Relaxed structures from a DFT study of these cases:
- the reaction O-H* + MoO2Cl2 → O-MoOCl2(OH)* at a full inhibitor layer of aniline (bound by aniline + OH* → C6H6N* + H2O; 3.9 per nm²), less one molecule per cell, on amorphous Ta2O5 with 4.7 OH per nm²
- the reaction O-H* + MoO2Cl2 → O-MoO2Cl* + HCl at a full inhibitor layer of aniline (bound by aniline + OH* → C6H6N* + H2O; 3.9 per nm²), less one molecule per cell, on amorphous Ta2O5 with 4.7 OH per nm²
- MoO2Cl2 adsorbed on a full inhibitor layer of aniline (bound by aniline + OH* → C6H6N* + H2O; 3.9 per nm²) on amorphous Ta2O5 with 4.7 OH per nm²
- the reaction [C6H5N]H* + MoO2Cl2 → [C6H5N]MoOCl2(OH)* at a full inhibitor layer of aniline (bound by aniline + OH* → C6H6N* + H2O; 3.9 per nm²) on amorphous Ta2O5 with 4.7 OH per nm²
- MoO2Cl2 adsorbed on a full inhibitor layer of aniline (bound by aniline + OH* → C6H6N* + H2O; 3.9 per nm²), less one molecule per cell, on amorphous Ta2O5 with 4.7 OH per nm²
- the reaction [C6H6N]* + MoO2Cl2 → Cl* + [C6H6N]MoO2Cl at a full inhibitor layer of aniline (bound by aniline + OH* → C6H6N* + H2O; 3.9 per nm²), less one molecule per cell, on amorphous Ta2O5 with 4.7 OH per nm²

They can include metastable forms and reference structures, such as a clean host or a free molecule. Learned potentials proposed many of the starting structures, and made any amorphous part.

A slab (C24H32N4O62Ta24), relaxed in r2SCAN+rVV10 with the first 49 atoms held:
146
Lattice="11.1278 0 0 -0.443 11.4116 0 0 0 30" pbc="T T F"
H 3.724 9.519 6
H 2.882 7.387 6.176
O 2.842 9.295 6.318
O 2.924 6.495 6.567
H 0.595 9.244 6.573
H 1.854 0.684 7.546
O 0.745 9.534 7.479
H 6.773 5.905 7.679
O 9.882 7.999 7.74
O 7.698 6.181 7.752
O 4.599 10.291 7.785
O 2.536 0.328 8.125
O 4.84 5.154 8.054
Ta 2.679 9.712 8.248
Ta 3.183 6.081 8.387
O 7.596 0.341 8.471
O 9.711 10.951 8.577
H 5.228 4.593 8.747
O 1.61 5.16 8.701
O 10.525 2.332 8.774
O 10.202 5.142 8.752
Ta 9.133 6.652 8.841
O 3.209 7.957 8.753
Ta 5.841 0.005 9.033
O 1.934 2.64 8.963
Ta 10.502 9.309 9.037
O 4.866 1.625 9.154
Ta 9.224 1.087 9.33
Ta 0.371 3.85 9.551
O 7.918 2.576 9.663
O 1.227 9.525 9.707
Ta 3.028 1.444 9.814
O 8.508 8.423 9.819
O 3.427 10.754 9.916
O -0.254 7.551 10.129
O 3.652 5.793 10.381
O 8.093 5.995 10.474
O 5.946 4.169 10.618
O 5.814 10.594 10.649
Ta 7.89 4.029 10.814
O 9.86 3.814 10.904
O 9.649 0.663 11.041
O 5.704 8.032 10.97
O 10.435 9.963 11.014
O 1.763 1.004 11.234
O 3.557 2.826 11.165
O 1.224 3.877 11.188
Ta 7.494 7.897 11.373
O 2.809 8.551 11.393
Ta 4.326 4.61 11.552
Ta 0.819 8.412 11.568
Ta 4.367 9.516 11.551
Ta -0.265 11.358 12.276
O 1.361 6.807 12.501
O 7.632 9.37 12.546
O 3.812 11.186 12.52
O -0.055 1.991 12.579
O 8 3.493 12.574
Ta 1.933 2.699 12.692
O 1.007 9.972 12.727
O 10.281 8.053 12.76
O 2.908 4.621 12.93
O 5.377 5.499 12.907
Ta 10.065 3.596 12.96
O 9.967 5.435 12.972
O 7.723 6.814 13.001
O 4.829 8.905 13.255
O 3.555 2.322 13.685
O 9.612 10.958 13.657
O 1.648 0.854 13.777
O 0.778 3.919 13.8
H 8.036 1.326 13.866
Ta 3.515 0.399 14.072
O 7.533 0.539 14.111
Ta 1.832 5.838 14.113
Ta 9.71 6.972 14.122
Ta 6.528 5.931 14.326
Ta 8.038 10.082 14.311
O 9.35 3.108 14.689
O 2.934 7.324 14.677
O 0.196 6.51 14.99
O 8.737 8.462 14.983
O 3.09 10.123 15.031
O 8.363 5.666 15.13
Ta 4.236 8.608 15.084
H 3.228 3.94 15.246
O 6.195 9.97 15.216
H 10.819 0.861 15.302
O 6.324 4.289 15.292
O 5.704 7.217 15.307
O 4.925 0.89 15.365
N 2.758 4.766 15.612
Ta 8.061 3.755 15.901
Ta 6.578 0.363 16.055
C 10.682 1.025 16.359
O 7.418 2.059 16.404
N 8.285 10.926 16.366
H 1.174 2.422 16.478
H 1.7 9.492 16.826
C 3.072 4.929 16.947
C 9.657 0.361 17.035
C 0.399 1.901 17.033
H 4.44 3.268 16.984
H 8.085 10.141 16.987
N 4.214 8.627 17.125
H 1.771 6.619 17.256
H 5.011 8.161 17.547
C 3.984 4.058 17.573
N 8.834 4.37 17.601
C 2.484 5.943 17.718
H 6.863 6.152 17.732
C 2.121 9.67 17.806
O 5.682 11.344 17.815
H 9.519 3.729 18.007
C 8.926 5.671 18.117
C 7.822 6.528 18.08
C 3.427 9.234 18.09
H 4.984 10.931 18.347
C 9.508 0.596 18.41
C 0.252 2.125 18.398
C 7.953 7.844 18.502
H 7.093 8.507 18.465
H 0.367 10.645 18.523
H -0.125 5.48 18.64
C 10.143 6.14 18.622
C 1.367 10.31 18.774
H 8.688 0.121 18.938
H 0.928 2.796 18.918
C 4.306 4.211 18.912
C 10.259 7.454 19.049
C 9.169 8.317 18.983
C 10.363 1.46 19.082
C 2.809 6.083 19.059
H 9.271 9.344 19.312
H 5.014 3.529 19.369
H 0.083 7.815 19.421
C 3.916 9.424 19.398
H 2.35 6.879 19.636
C 3.723 5.227 19.668
H 4.898 9.037 19.655
H 10.225 1.624 20.145
C 1.869 10.519 20.057
C 3.143 10.058 20.365
H 3.973 5.345 20.715
H 1.27 11.026 20.803
H 3.544 10.188 21.363

A slab (C24H32N4O62Ta24), relaxed in r2SCAN+rVV10 with the first 49 atoms held:
146
Lattice="11.1278 0 0 -0.443 11.4116 0 0 0 30" pbc="T T F"
H 3.724 9.519 6
H 2.882 7.387 6.176
O 2.842 9.295 6.318
O 2.924 6.495 6.567
H 0.595 9.244 6.573
H 1.854 0.684 7.546
O 0.745 9.534 7.479
H 6.773 5.905 7.679
O 9.882 7.999 7.74
O 7.698 6.181 7.752
O 4.599 10.291 7.785
O 2.536 0.328 8.125
O 4.84 5.154 8.054
Ta 2.679 9.712 8.248
Ta 3.183 6.081 8.387
O 7.596 0.341 8.471
O 9.711 10.951 8.577
H 5.228 4.593 8.747
O 1.61 5.16 8.701
O 10.525 2.332 8.774
O 10.202 5.142 8.752
Ta 9.133 6.652 8.841
O 3.209 7.957 8.753
Ta 5.841 0.005 9.033
O 1.934 2.64 8.963
Ta 10.502 9.309 9.037
O 4.866 1.625 9.154
Ta 9.224 1.087 9.33
Ta 0.371 3.85 9.551
O 7.918 2.576 9.663
O 1.227 9.525 9.707
Ta 3.028 1.444 9.814
O 8.508 8.423 9.819
O 3.427 10.754 9.916
O -0.254 7.551 10.129
O 3.652 5.793 10.381
O 8.093 5.995 10.474
O 5.946 4.169 10.618
O 5.814 10.594 10.649
Ta 7.89 4.029 10.814
O 9.86 3.814 10.904
O 9.649 0.663 11.041
O 5.704 8.032 10.97
O 10.435 9.963 11.014
O 1.763 1.004 11.234
O 3.557 2.826 11.165
O 1.224 3.877 11.188
Ta 7.494 7.897 11.373
O 2.809 8.551 11.393
Ta 4.325 4.609 11.552
Ta 0.819 8.413 11.567
Ta 4.367 9.516 11.552
Ta -0.267 11.358 12.277
O 1.36 6.808 12.501
O 7.631 9.369 12.545
O 3.812 11.185 12.521
O -0.055 1.99 12.58
O 8.001 3.489 12.574
Ta 1.934 2.699 12.692
O 1.006 9.972 12.728
O 10.28 8.054 12.758
O 2.909 4.622 12.932
O 5.377 5.497 12.908
Ta 10.065 3.596 12.96
O 9.966 5.435 12.971
O 7.723 6.812 13.001
O 4.829 8.904 13.256
O 3.556 2.321 13.685
O 9.61 10.959 13.656
O 1.648 0.854 13.778
H 8.016 1.326 13.843
O 0.778 3.919 13.8
Ta 3.514 0.398 14.073
O 7.526 0.539 14.107
Ta 1.828 5.837 14.113
Ta 9.707 6.974 14.118
Ta 6.528 5.93 14.324
Ta 8.034 10.083 14.312
O 9.354 3.114 14.692
O 2.931 7.325 14.677
O 0.192 6.511 14.99
O 8.736 8.463 14.981
O 3.089 10.122 15.032
O 8.363 5.668 15.133
Ta 4.233 8.606 15.082
O 6.197 9.97 15.216
H 10.817 0.863 15.298
H 3.227 3.948 15.26
O 6.327 4.288 15.294
O 5.704 7.216 15.304
O 4.923 0.889 15.366
N 2.748 4.772 15.619
Ta 8.064 3.759 15.902
Ta 6.579 0.367 16.054
C 10.685 1.022 16.357
O 7.419 2.061 16.405
N 8.285 10.927 16.363
H 1.182 2.413 16.477
H 1.705 9.479 16.829
C 9.66 0.359 17.033
C 0.407 1.893 17.032
H 4.455 3.314 17.007
C 3.056 4.948 16.954
H 8.082 10.143 16.984
N 4.223 8.625 17.124
H 1.716 6.61 17.251
H 5.028 8.169 17.542
C 3.985 4.101 17.589
N 8.83 4.377 17.606
C 2.445 5.955 17.717
H 6.87 6.178 17.681
C 2.125 9.649 17.812
O 5.685 11.34 17.814
H 9.514 3.735 18.013
C 8.913 5.672 18.139
C 7.818 6.539 18.068
C 3.434 9.222 18.092
H 4.981 10.924 18.336
C 9.516 0.588 18.409
C 0.266 2.109 18.399
H 7.092 8.522 18.443
C 7.944 7.85 18.509
H 0.36 10.599 18.538
H -0.163 5.457 18.744
C 10.111 6.125 18.699
C 1.363 10.272 18.786
H 8.695 0.113 18.938
H 0.946 2.774 18.92
C 4.301 4.272 18.927
C 9.143 8.306 19.045
C 10.375 1.446 19.083
C 2.765 6.112 19.057
C 10.221 7.432 19.147
H 5.024 3.609 19.391
H 9.24 9.329 19.387
C 3.921 9.405 19.401
H 2.29 6.904 19.626
H 0.031 7.78 19.563
C 3.697 5.281 19.673
H 4.907 9.025 19.654
H 10.242 1.605 20.147
C 1.862 10.47 20.072
C 3.142 10.02 20.374
H 3.943 5.414 20.719
H 1.258 10.959 20.825
H 3.542 10.144 21.374

A slab (C24Cl2H32MoN4O64Ta24), relaxed in r2SCAN+rVV10 with the first 49 atoms held:
151
Lattice="11.1278 0 0 -0.443 11.4116 0 0 0 30" pbc="T T F"
H 3.724 9.519 6
H 2.882 7.387 6.176
O 2.842 9.295 6.318
O 2.924 6.495 6.567
H 0.595 9.244 6.573
H 1.854 0.684 7.546
O 0.745 9.534 7.479
H 6.773 5.905 7.679
O 9.882 7.999 7.74
O 7.698 6.181 7.752
O 4.599 10.291 7.785
O 2.536 0.328 8.125
O 4.84 5.154 8.054
Ta 2.679 9.712 8.248
Ta 3.183 6.081 8.387
O 7.596 0.341 8.471
O 9.711 10.951 8.577
H 5.228 4.593 8.747
O 1.61 5.16 8.701
O 10.525 2.332 8.774
O 10.202 5.142 8.752
Ta 9.133 6.652 8.841
O 3.209 7.957 8.753
Ta 5.841 0.005 9.033
O 1.934 2.64 8.963
Ta 10.502 9.309 9.037
O 4.866 1.625 9.154
Ta 9.224 1.087 9.33
Ta 0.371 3.85 9.551
O 7.918 2.576 9.663
O 1.227 9.525 9.707
Ta 3.028 1.444 9.814
O 8.508 8.423 9.819
O 3.427 10.754 9.916
O -0.254 7.551 10.129
O 3.652 5.793 10.381
O 8.093 5.995 10.474
O 5.946 4.169 10.618
O 5.814 10.594 10.649
Ta 7.89 4.029 10.814
O 9.86 3.814 10.904
O 9.649 0.663 11.041
O 5.704 8.032 10.97
O 10.435 9.963 11.014
O 1.763 1.004 11.234
O 3.557 2.826 11.165
O 1.224 3.877 11.188
Ta 7.494 7.897 11.373
O 2.809 8.551 11.393
Ta 4.328 4.614 11.549
Ta 0.818 8.413 11.567
Ta 4.367 9.518 11.551
Ta -0.263 11.364 12.269
O 1.353 6.805 12.491
O 7.634 9.369 12.542
O 3.813 11.19 12.513
O -0.063 1.994 12.585
O 7.996 3.459 12.571
Ta 1.932 2.701 12.692
O 1.002 9.972 12.726
O 10.271 8.05 12.762
O 2.921 4.616 12.947
O 5.36 5.559 12.872
Ta 10.048 3.588 12.99
O 9.937 5.429 12.96
O 7.713 6.814 13.005
O 4.836 8.916 13.259
O 3.552 2.316 13.685
O 9.611 10.956 13.651
O 1.638 0.854 13.767
H 7.935 1.319 13.803
O 0.78 3.927 13.795
Ta 3.501 0.395 14.063
O 7.489 0.514 14.093
Ta 1.816 5.818 14.099
Ta 9.684 6.963 14.107
Ta 6.497 5.942 14.317
Ta 8.053 10.079 14.309
O 9.377 3.188 14.735
O 2.901 7.341 14.661
O 0.174 6.496 14.963
O 8.723 8.455 14.98
O 3.045 10.11 14.988
O 8.316 5.659 15.146
Ta 4.202 8.599 15.066
H 10.835 0.848 15.249
O 6.256 4.243 15.172
O 6.201 9.942 15.232
O 5.659 7.204 15.315
O 4.894 0.852 15.393
H 3.27 4.042 15.409
N 2.712 4.852 15.676
Ta 7.96 3.754 15.887
Ta 6.561 0.314 16.032
C 10.705 1.02 16.304
O 7.367 2.046 16.35
N 8.287 10.933 16.348
H 1.209 2.406 16.398
H 1.705 9.635 16.726
C 9.677 0.38 16.994
C 0.434 1.897 16.965
C 2.886 5.149 17.018
H 1.391 6.695 17.043
H 8.111 10.149 16.98
N 4.218 8.735 17.109
H 4.431 3.684 17.337
H 10.43 5.776 17.277
H 5.066 8.378 17.543
C 2.106 6.139 17.637
N 8.224 4.41 17.719
C 2.076 9.72 17.738
C 3.82 4.452 17.803
C 9.683 6.344 17.819
O 6.133 0.003 17.855
H -0.276 8.135 17.907
C 3.376 9.282 18.05
C 8.483 5.725 18.164
C 9.917 7.661 18.185
C 0.295 2.145 18.325
C 9.543 0.631 18.366
H 7.762 3.832 18.419
O 3.811 1.152 18.523
H 0.259 10.589 18.451
H 3.053 0.539 18.624
C 1.251 10.247 18.726
H 0.963 2.836 18.827
H 8.738 0.154 18.913
C 7.533 6.424 18.913
C 8.974 8.363 18.928
C 10.405 1.499 19.022
C 2.235 6.401 18.99
O 6.227 2.411 19.103
C 3.949 4.73 19.156
H 6.595 5.943 19.171
H 9.172 9.381 19.243
C 7.787 7.734 19.298
Mo 5.445 0.958 19.36
H 1.61 7.161 19.446
C 3.793 9.386 19.394
H 4.775 9.012 19.661
H 4.664 4.175 19.751
C 3.158 5.702 19.762
H 7.06 8.271 19.897
H 10.269 1.678 20.083
C 1.671 10.331 20.052
C 2.949 9.879 20.378
Cl 6.449 11.09 20.661
H 3.255 5.905 20.821
H 1.018 10.74 20.812
Cl 4.4 1.469 21.382
H 3.298 9.923 21.402

A slab (C24Cl2H32MoN4O64Ta24), relaxed in r2SCAN+rVV10 with the first 49 atoms held:
151
Lattice="11.1278 0 0 -0.443 11.4116 0 0 0 30" pbc="T T F"
H 3.724 9.519 6
H 2.882 7.387 6.176
O 2.842 9.295 6.318
O 2.924 6.495 6.567
H 0.595 9.244 6.573
H 1.854 0.684 7.546
O 0.745 9.534 7.479
H 6.773 5.905 7.679
O 9.882 7.999 7.74
O 7.698 6.181 7.752
O 4.599 10.291 7.785
O 2.536 0.328 8.125
O 4.84 5.154 8.054
Ta 2.679 9.712 8.248
Ta 3.183 6.081 8.387
O 7.596 0.341 8.471
O 9.711 10.951 8.577
H 5.228 4.593 8.747
O 1.61 5.16 8.701
O 10.525 2.332 8.774
O 10.202 5.142 8.752
Ta 9.133 6.652 8.841
O 3.209 7.957 8.753
Ta 5.841 0.005 9.033
O 1.934 2.64 8.963
Ta 10.502 9.309 9.037
O 4.866 1.625 9.154
Ta 9.224 1.087 9.33
Ta 0.371 3.85 9.551
O 7.918 2.576 9.663
O 1.227 9.525 9.707
Ta 3.028 1.444 9.814
O 8.508 8.423 9.819
O 3.427 10.754 9.916
O -0.254 7.551 10.129
O 3.652 5.793 10.381
O 8.093 5.995 10.474
O 5.946 4.169 10.618
O 5.814 10.594 10.649
Ta 7.89 4.029 10.814
O 9.86 3.814 10.904
O 9.649 0.663 11.041
O 5.704 8.032 10.97
O 10.435 9.963 11.014
O 1.763 1.004 11.234
O 3.557 2.826 11.165
O 1.224 3.877 11.188
Ta 7.494 7.897 11.373
O 2.809 8.551 11.393
Ta 4.324 4.616 11.55
Ta 0.823 8.404 11.576
Ta 4.368 9.51 11.561
Ta -0.261 11.361 12.272
O 1.378 6.82 12.537
O 7.616 9.374 12.541
O 3.795 11.173 12.535
O -0.072 1.993 12.593
O 8.018 3.47 12.564
Ta 1.924 2.701 12.69
O 1.016 9.978 12.722
O 5.368 5.596 12.839
O 10.295 8.069 12.776
O 2.922 4.621 12.941
Ta 10.064 3.613 12.976
O 9.965 5.453 12.978
O 7.759 6.816 12.99
O 4.817 8.902 13.269
O 3.538 2.302 13.692
O 9.611 10.952 13.656
O 1.628 0.847 13.78
O 0.782 3.919 13.801
H 8.021 1.382 13.851
Ta 3.49 0.382 14.082
O 7.552 0.582 14.117
Ta 9.739 6.981 14.137
Ta 1.885 5.857 14.159
Ta 6.549 5.927 14.258
Ta 8.037 10.091 14.294
O 9.326 3.25 14.73
O 2.981 7.302 14.75
O 6.41 4.162 14.98
O 0.218 6.519 15.002
O 8.737 8.479 14.97
Ta 4.282 8.635 15.131
O 3.103 10.121 15.099
H 10.571 1.065 15.247
H 2.975 3.794 15.196
O 8.361 5.726 15.187
O 6.177 10.006 15.214
O 5.725 7.185 15.269
O 4.911 0.898 15.357
N 2.719 4.679 15.631
Ta 6.588 0.413 16.019
Ta 8.015 3.841 15.962
C 10.608 1.022 16.323
O 7.487 2.104 16.376
H 1.119 2.394 16.446
N 8.258 10.892 16.351
H 3.611 2.513 16.826
C 9.707 0.215 17.017
C 0.438 1.761 17.008
C 3.093 4.601 16.962
H 7.97 10.132 16.966
H 8.371 6.72 17.224
N 4.429 8.572 17.15
H 2.7 6.661 17.444
H 5.166 7.911 17.388
H 2.291 10.174 17.412
C 3.532 3.37 17.488
H 10.109 3.512 17.705
N 9.336 4.191 17.709
O 6.234 0.175 17.837
Cl 6.593 4.924 17.785
C 3.041 5.705 17.823
C 9.243 6.687 17.855
H 9.3 8.807 18.068
C 9.859 5.468 18.17
C 9.765 7.871 18.348
C 3.977 9.184 18.313
C 2.848 10.011 18.327
C 9.79 0.168 18.417
C 0.518 1.709 18.397
H 6.475 0.682 18.625
C 3.873 3.24 18.823
H 1.279 2.276 18.92
C -0.128 5.473 18.984
H 8.636 10.974 18.972
C 10.751 0.901 19.095
C 3.434 5.575 19.148
H 4.189 2.272 19.2
H 0.375 4.543 19.217
C -0.255 7.872 19.183
O 7.255 2.401 19.442
Mo 8.193 3.805 19.519
C 0.355 6.666 19.499
H 5.535 8.314 19.515
C 4.665 8.964 19.518
C 2.45 10.62 19.508
H 1.579 11.262 19.496
H 0.142 8.803 19.57
C 3.831 4.346 19.667
H 3.43 6.452 19.786
H 1.226 6.648 20.139
H 10.79 0.858 20.176
O 9.59 3.346 20.341
H 4.125 4.258 20.706
C 4.252 9.57 20.693
C 3.143 10.411 20.696
Cl 7.267 5.266 21
H 4.802 9.388 21.609
H 2.821 10.891 21.612

A slab (C18ClH26N3O62Ta24), relaxed in r2SCAN+rVV10 with the first 49 atoms held:
134
Lattice="11.1278 0 0 -0.443 11.4116 0 0 0 30" pbc="T T F"
H 3.724 9.519 6
H 2.882 7.387 6.176
O 2.842 9.295 6.318
O 2.924 6.495 6.567
H 0.595 9.244 6.573
H 1.854 0.684 7.546
O 0.745 9.534 7.479
H 6.773 5.905 7.679
O 9.882 7.999 7.74
O 7.698 6.181 7.752
O 4.599 10.291 7.785
O 2.536 0.328 8.125
O 4.84 5.154 8.054
Ta 2.679 9.712 8.248
Ta 3.183 6.081 8.387
O 7.596 0.341 8.471
O 9.711 10.951 8.577
H 5.228 4.593 8.747
O 1.61 5.16 8.701
O 10.525 2.332 8.774
O 10.202 5.142 8.752
Ta 9.133 6.652 8.841
O 3.209 7.957 8.753
Ta 5.841 0.005 9.033
O 1.934 2.64 8.963
Ta 10.502 9.309 9.037
O 4.866 1.625 9.154
Ta 9.224 1.087 9.33
Ta 0.371 3.85 9.551
O 7.918 2.576 9.663
O 1.227 9.525 9.707
Ta 3.028 1.444 9.814
O 8.508 8.423 9.819
O 3.427 10.754 9.916
O -0.254 7.551 10.129
O 3.652 5.793 10.381
O 8.093 5.995 10.474
O 5.946 4.169 10.618
O 5.814 10.594 10.649
Ta 7.89 4.029 10.814
O 9.86 3.814 10.904
O 9.649 0.663 11.041
O 5.704 8.032 10.97
O 10.435 9.963 11.014
O 1.763 1.004 11.234
O 3.557 2.826 11.165
O 1.224 3.877 11.188
Ta 7.494 7.897 11.373
O 2.809 8.551 11.393
Ta 4.323 4.606 11.552
Ta 0.82 8.413 11.566
Ta 4.367 9.517 11.555
Ta -0.264 11.358 12.277
O 1.354 6.806 12.491
O 7.631 9.367 12.541
O 3.805 11.185 12.524
O -0.063 1.991 12.587
O 8.008 3.478 12.572
Ta 1.93 2.699 12.696
O 1.007 9.973 12.73
O 10.277 8.062 12.756
O 2.911 4.626 12.936
O 5.388 5.472 12.915
Ta 10.069 3.608 12.955
O 9.956 5.444 12.966
O 7.726 6.809 13.005
O 4.835 8.909 13.255
O 3.551 2.324 13.684
O 9.608 10.959 13.653
O 1.646 0.858 13.775
H 7.977 1.336 13.794
O 0.773 3.925 13.794
Ta 3.512 0.4 14.076
O 7.517 0.541 14.088
Ta 1.838 5.849 14.115
Ta 9.71 6.984 14.117
Ta 6.544 5.918 14.322
Ta 8.032 10.092 14.307
O 9.352 3.183 14.715
O 2.932 7.341 14.667
O 0.195 6.522 14.981
O 8.735 8.47 14.978
Ta 4.241 8.617 15.088
O 3.098 10.132 15.056
O 8.376 5.686 15.166
O 6.19 9.982 15.215
O 4.933 0.908 15.343
H 10.745 0.945 15.271
H 3.236 3.967 15.288
O 6.37 4.255 15.288
O 5.712 7.206 15.278
N 2.734 4.786 15.625
Ta 8.087 3.783 15.946
Ta 6.582 0.382 16.044
C 10.664 1.036 16.342
N 8.274 10.928 16.349
O 7.433 2.084 16.384
H 1.157 2.432 16.473
H 1.773 9.466 16.934
C 9.681 0.323 17.026
C 0.416 1.867 17.03
C 2.962 4.96 16.979
H 8.043 10.153 16.969
H 4.391 3.356 17.102
N 4.29 8.586 17.121
H 1.568 6.588 17.203
H 5.113 8.128 17.498
C 3.868 4.128 17.66
C 2.283 5.948 17.708
O 5.664 11.369 17.79
C 2.224 9.603 17.908
Cl 8.783 4.452 18.019
C 3.539 9.163 18.132
C 9.609 0.452 18.419
C 0.339 1.995 18.411
H 5.034 10.909 18.368
H 0.487 10.529 18.729
H 1.024 2.651 18.937
C 1.497 10.192 18.929
C 4.093 4.291 19.018
H 8.39 11.332 18.96
C 10.494 1.278 19.1
C 2.517 6.103 19.066
C 4.079 9.316 19.422
H 4.797 3.637 19.522
H 1.987 6.879 19.608
H 5.077 8.935 19.623
C 3.423 5.281 19.731
H 10.413 1.369 20.177
C 2.046 10.354 20.199
C 3.337 9.903 20.441
H 3.6 5.408 20.792
H 1.468 10.818 20.989
H 3.775 10.003 21.427
